Relaxed surfaces of Lu2ReSi3 (P63/mmc)

Miller indices refer to the conventional cell with roughly a = 5.2 Å, c = 8.2 Å. A slab's termination, or an adsorbate's site, needn't be the most stable one. Unless it was free, the lattice is the bulk crystal's, which may come from another functional.

A (10-10) slab (12 Lu, 6 Re and 18 Si atoms), relaxed in r2SCAN:
36
Lattice="5.2624 0 0 0 8.2638 0 0 0 27.4168" pbc="T T F"
Si 2.631 6.198 7.486
Lu 0 4.553 7.583
Lu 0 7.842 7.583
Si 1.24 2.066 8.532
Si 4.023 2.066 8.532
Re 2.631 0.011 9.202
Re 2.631 4.121 9.202
Si 1.299 6.198 9.765
Si 3.963 6.198 9.765
Lu 0 0.429 10.694
Si 2.631 2.066 10.724
Lu 0 3.702 10.694
Lu 2.631 4.601 12.19
Si 0 6.198 12.159
Lu 2.631 7.794 12.19
Si 1.32 2.066 12.94
Si 3.942 2.066 12.94
Re 0 0 13.708
Re 0 4.132 13.708
Si 1.32 6.198 14.477
Si 3.942 6.198 14.477
Lu 2.631 0.469 15.227
Lu 2.631 3.663 15.227
Si 0 2.066 15.258
Lu 0 4.561 16.723
Si 2.631 6.198 16.693
Lu 0 7.834 16.723
Si 1.299 2.066 17.652
Si 3.963 2.066 17.652
Re 2.631 4.143 18.215
Re 2.631 8.253 18.215
Si 1.24 6.198 18.885
Si 4.023 6.198 18.885
Lu 0 0.422 19.834
Lu 0 3.71 19.834
Si 2.631 2.066 19.931

A (21-30) slab (24 Lu, 12 Re and 36 Si atoms), relaxed in r2SCAN:
72
Lattice="8.2638 0 0 0 13.9229 0 0 0 26.746" pbc="T T F"
Si 6.198 10.831 7.942
Si 2.066 8.986 8.236
Lu 4.529 13.026 8.558
Lu 7.867 13.026 8.558
Si 2.066 11.506 9
Si 6.198 1.449 9.246
Re 4.133 10.068 9.257
Re 8.262 10.068 9.257
Si 6.198 8.637 9.441
Lu 0.381 7.136 9.483
Lu 3.751 7.136 9.483
Si 2.066 13.795 9.856
Lu 4.54 3.766 10.066
Lu 7.855 3.766 10.066
Si 6.198 11.085 10.351
Si 2.066 9.458 10.622
Si 2.066 2.436 10.676
Si 6.198 6.426 10.82
Re 0.011 0.971 10.88
Re 4.121 0.971 10.88
Si 6.198 13.446 11.042
Si 2.066 4.98 11.062
Lu 0.454 11.933 11.505
Lu 3.678 11.933 11.505
Si 6.198 1.975 11.88
Lu 4.592 8.975 11.983
Lu 7.804 8.975 11.983
Si 2.066 7.44 12.074
Re 0 5.944 12.302
Re 4.131 5.944 12.302
Si 2.066 0.51 12.356
Si 6.198 4.468 12.619
Lu 0.452 2.98 13.046
Lu 3.68 2.98 13.046
Si 6.198 11.437 12.975
Si 2.066 9.993 13.229
Si 6.198 6.914 13.517
Lu 4.584 0.003 13.7
Lu 7.812 0.003 13.7
Si 2.066 5.47 13.771
Si 2.066 12.438 14.127
Si 6.198 2.474 14.39
Re 0 10.963 14.444
Re 4.132 10.963 14.444
Si 6.198 9.467 14.673
Lu 0.46 7.931 14.763
Lu 3.672 7.931 14.763
Si 2.066 1.008 14.866
Lu 4.586 4.973 15.241
Lu 7.81 4.973 15.241
Si 2.066 3.461 15.705
Si 6.198 11.926 15.684
Re 4.142 2.012 15.866
Re 8.253 2.012 15.866
Si 2.066 10.481 15.926
Si 6.198 0.548 16.07
Si 6.198 7.448 16.124
Si 2.066 5.821 16.395
Lu 0.408 13.14 16.68
Lu 3.723 13.14 16.68
Si 6.198 3.111 16.89
Si 2.066 8.269 17.305
Lu 4.512 9.771 17.263
Lu 7.883 9.771 17.263
Si 2.066 1.535 17.5
Re 0.001 6.838 17.489
Re 4.131 6.838 17.489
Si 6.198 5.4 17.746
Lu 0.397 3.881 18.188
Lu 3.735 3.881 18.188
Si 6.198 7.921 18.51
Si 2.066 6.075 18.804
